Relaxed structures: Ca4N2BrI

In Ca4N2BrI, one Br atom in 4 was replaced by O, Cl or Te. All runs used one cell of 32 atoms, in which the atoms and the lattice relaxed.

Ca4N2BrI (R-3m), relaxed in r2SCAN:
{"group": "R-3m", "cell": {"a": 3.756, "c": 42.352}, "sites": [["Br", "3b", 0, 0, 0.5], ["Ca", "6c", 0, 0, 0.1146], ["Ca", "6c", 0, 0, 0.3912], ["I", "3a", 0, 0, 0], ["N", "6c", 0, 0, 0.247]]}

Ca4N2BrI (R-3m), relaxed in r2SCAN+D3(BJ)-ATM:
{"group": "R-3m", "cell": {"a": 3.739, "c": 42.09}, "sites": [["Br", "3b", 0, 0, 0.5], ["Ca", "6c", 0, 0, 0.1147], ["Ca", "6c", 0, 0, 0.3911], ["I", "3a", 0, 0, 0], ["N", "6c", 0, 0, 0.247]]}

Ca4N2BrI (R-3m), relaxed in r2SCANh:
{"group": "R-3m", "cell": {"a": 3.752, "c": 42.338}, "sites": [["Br", "3b", 0, 0, 0.5], ["Ca", "6c", 0, 0, 0.1146], ["Ca", "6c", 0, 0, 0.3913], ["I", "3a", 0, 0, 0], ["N", "6c", 0, 0, 0.247]]}

O substituting for Br in Ca4N2BrI (R-3m), 1 in 4, spin-polarized, relaxed in r2SCAN:
32
Lattice="-3.739 6.5381 -0.0424 -3.739 -6.5381 0.0424 0 4.2692 13.7209" pbc="T T T"
I -3.739 0.008 0.01
I -5.604 3.264 -0.013
I -1.874 3.264 -0.013
Ca -3.739 -4.348 2.425
Ca -5.634 -1.09 2.476
Ca -1.844 -1.09 2.476
Ca -3.739 2.197 2.451
N -3.739 -2.157 3.618
N -5.62 1.106 3.627
N -1.858 1.106 3.627
N -3.739 4.334 3.579
Ca -3.739 0.015 4.779
Ca -5.806 3.188 4.988
Ca -1.672 3.188 4.988
Ca -3.739 6.912 5.033
O -3.739 -4.191 6.465
Br -5.624 -1.095 6.88
Br -1.854 -1.095 6.88
Br -3.739 2.13 6.868
Ca -3.739 -2.682 8.609
Ca -5.6 0.973 8.929
Ca -1.878 0.973 8.929
Ca -3.739 4.253 8.937
N -5.635 3.14 10.049
N -1.843 3.14 10.049
N -3.739 6.432 10.073
N -3.739 -0.004 10.171
Ca -5.678 5.335 11.216
Ca -1.8 5.335 11.216
Ca -3.739 2.09 11.32
Ca -3.739 8.607 11.258
I -3.739 10.798 13.677

O substituting for Br in Ca4N2BrI (R-3m), 1 in 4, spin-polarized, relaxed in PBEsol:
32
Lattice="-3.6936 6.4602 -0.0417 -3.6936 -6.4602 0.0417 0 4.2191 13.6182" pbc="T T T"
I -3.694 0.009 0.015
I -5.536 3.225 -0.018
I -1.852 3.225 -0.018
Ca -3.694 -4.294 2.408
Ca -3.694 2.179 2.437
Ca -5.574 -1.08 2.461
Ca -1.814 -1.08 2.461
N -3.694 -2.136 3.592
N -5.552 1.093 3.599
N -1.835 1.093 3.599
N -3.694 4.292 3.562
Ca -3.694 0.012 4.747
Ca -5.727 3.151 4.952
Ca -1.66 3.151 4.952
Ca -3.694 6.8 4.983
O -3.694 -4.141 6.444
Br -5.555 -1.083 6.832
Br -1.833 -1.083 6.832
Br -3.694 2.104 6.817
Ca -3.694 -2.657 8.524
Ca -5.536 0.965 8.848
Ca -1.852 0.965 8.848
Ca -3.694 4.205 8.86
N -5.566 3.106 9.974
N -1.821 3.106 9.974
N -3.694 6.358 10
N -3.694 0.003 10.093
Ca -5.609 5.273 11.135
Ca -1.778 5.273 11.135
Ca -3.694 2.07 11.239
Ca -3.694 8.506 11.177
I -3.694 10.671 13.573

O substituting for Br in Ca4N2BrI (R-3m), 1 in 4, spin-polarized, relaxed in r2SCAN+D3(BJ)-ATM:
32
Lattice="-3.7238 6.5016 -0.0365 -3.7238 -6.5016 0.0365 0 4.2572 13.6315" pbc="T T T"
I -3.724 0.006 0.009
I -5.581 3.246 -0.013
I -1.866 3.246 -0.013
I -3.724 6.493 -0.038
Ca -3.724 -4.325 2.401
Ca -3.724 2.186 2.433
Ca -5.611 -1.085 2.454
Ca -1.837 -1.085 2.454
N -3.724 -2.151 3.595
N -5.597 1.098 3.602
N -1.851 1.098 3.602
N -3.724 4.315 3.57
Ca -3.724 0.011 4.751
Ca -5.783 3.164 4.965
Ca -1.664 3.164 4.965
Ca -3.724 6.852 5.002
O -3.724 -4.184 6.458
Br -5.6 -1.087 6.831
Br -1.847 -1.087 6.831
Br -3.724 2.126 6.819
Ca -3.724 -2.628 8.564
Ca -5.593 0.992 8.846
Ca -1.854 0.992 8.846
Ca -3.724 4.245 8.875
N -5.61 3.139 9.987
N -1.837 3.139 9.987
N -3.724 6.413 10.008
N -3.724 -0.003 10.081
Ca -5.651 5.323 11.146
Ca -1.796 5.323 11.146
Ca -3.724 2.086 11.238
Ca -3.724 8.573 11.195

Cl substituting for Br in Ca4N2BrI (R-3m), 1 in 4, relaxed in r2SCAN:
{"group": "R-3m", "cell": {"a": 7.5, "c": 42.15}, "sites": [["Br", "9d", 0, 0.5, 0.5], ["Ca", "6c", 0, 0, 0.1149], ["Ca", "6c", 0, 0, 0.3914], ["Ca", "18h", 0.0011, 0.5006, 0.3916], ["Ca", "18h", 0.0027, 0.5014, 0.1154], ["Cl", "3b", 0, 0, 0.5], ["I", "3a", 0, 0, 0], ["I", "9e", 0, 0.5, 0], ["N", "6c", 0, 0, 0.2465], ["N", "18h", 0.0007, 0.5003, 0.2466]]}

Cl substituting for Br in Ca4N2BrI (R-3m), 1 in 4, relaxed in PBEsol:
{"group": "R-3m", "cell": {"a": 7.416, "c": 41.829}, "sites": [["Br", "9d", 0, 0.5, 0.5], ["Ca", "6c", 0, 0, 0.1149], ["Ca", "6c", 0, 0, 0.3911], ["Ca", "18h", 0.0011, 0.5005, 0.3914], ["Ca", "18h", 0.0028, 0.5014, 0.1155], ["Cl", "3b", 0, 0, 0.5], ["I", "3a", 0, 0, 0], ["I", "9e", 0, 0.5, 0], ["N", "6c", 0, 0, 0.2465], ["N", "18h", 0.0007, 0.5003, 0.2467]]}

Cl substituting for Br in Ca4N2BrI (R-3m), 1 in 4, relaxed in r2SCAN+D3(BJ)-ATM:
{"group": "R-3m", "cell": {"a": 7.466, "c": 41.888}, "sites": [["Br", "9d", 0, 0.5, 0.5], ["Ca", "6c", 0, 0, 0.115], ["Ca", "6c", 0, 0, 0.3913], ["Ca", "18h", 0.0011, 0.5006, 0.3915], ["Ca", "18h", 0.0028, 0.5014, 0.1155], ["Cl", "3b", 0, 0, 0.5], ["I", "3a", 0, 0, 0], ["I", "9e", 0, 0.5, 0], ["N", "6c", 0, 0, 0.2465], ["N", "18h", 0.0007, 0.5003, 0.2466]]}

Cl substituting for Br in Ca4N2BrI (R-3m), 1 in 4, relaxed in HSE06:
{"group": "R-3m", "cell": {"a": 7.492, "c": 42.343}, "sites": [["Br", "9e", 0, 0.5, 0], ["Ca", "6c", 0, 0, 0.1086], ["Ca", "6c", 0, 0, 0.3854], ["Ca", "18h", 0.0011, 0.5005, 0.8917], ["Ca", "18h", 0.0026, 0.5013, 0.6152], ["Cl", "3a", 0, 0, 0], ["I", "3b", 0, 0, 0.5], ["I", "9d", 0, 0.5, 0.5], ["N", "6c", 0, 0, 0.2534], ["N", "18h", 0.0006, 0.5003, 0.7467]]}

Cl substituting for Br in Ca4N2BrI (R-3m), 1 in 4, relaxed in r2SCANh:
{"group": "R-3m", "cell": {"a": 7.492, "c": 42.134}, "sites": [["Br", "9d", 0, 0.5, 0.5], ["Ca", "6c", 0, 0, 0.1148], ["Ca", "6c", 0, 0, 0.3914], ["Ca", "18h", 0.0011, 0.5006, 0.3917], ["Ca", "18h", 0.0027, 0.5013, 0.1154], ["Cl", "3b", 0, 0, 0.5], ["I", "3a", 0, 0, 0], ["I", "9e", 0, 0.5, 0], ["N", "6c", 0, 0, 0.2465], ["N", "18h", 0.0007, 0.5003, 0.2466]]}

Te substituting for Br in Ca4N2BrI (R-3m), 1 in 4, spin-polarized, relaxed in r2SCAN:
{"group": "R-3m", "cell": {"a": 7.545, "c": 42.541}, "sites": [["Br", "9e", 0, 0.5, 0], ["Ca", "6c", 0, 0, 0.1088], ["Ca", "6c", 0, 0, 0.3854], ["Ca", "18h", 0.0002, 0.5001, 0.3853], ["Ca", "18h", 0.0013, 0.5006, 0.1092], ["I", "3b", 0, 0, 0.5], ["I", "9d", 0, 0.5, 0.5], ["N", "6c", 0, 0, 0.2524], ["N", "18h", 0.0025, 0.5013, 0.252], ["Te", "3a", 0, 0, 0]]}

Te substituting for Br in Ca4N2BrI (R-3m), 1 in 4, spin-polarized, relaxed in PBEsol:
{"group": "R-3m", "cell": {"a": 7.445, "c": 42.297}, "sites": [["Br", "9d", 0, 0.5, 0.5], ["Ca", "6c", 0, 0, 0.1147], ["Ca", "6c", 0, 0, 0.391], ["Ca", "18h", 0.0004, 0.5002, 0.8854], ["Ca", "18h", 0.0016, 0.5008, 0.6094], ["I", "3a", 0, 0, 0], ["I", "9e", 0, 0.5, 0], ["N", "6c", 0, 0, 0.2478], ["N", "18h", 0.0025, 0.5012, 0.7519], ["Te", "3b", 0, 0, 0.5]]}

Te substituting for Br in Ca4N2BrI (R-3m), 1 in 4, spin-polarized, relaxed in r2SCAN+D3(BJ)-ATM:
{"group": "R-3m", "cell": {"a": 7.509, "c": 42.291}, "sites": [["Br", "9d", 0, 0.5, 0.5], ["Ca", "6c", 0, 0, 0.1147], ["Ca", "6c", 0, 0, 0.3911], ["Ca", "18h", 0.0004, 0.5002, 0.8853], ["Ca", "18h", 0.0013, 0.5007, 0.6093], ["I", "3a", 0, 0, 0], ["I", "9e", 0, 0.5, 0], ["N", "6c", 0, 0, 0.2477], ["N", "18h", 0.0025, 0.5013, 0.7519], ["Te", "3b", 0, 0, 0.5]]}
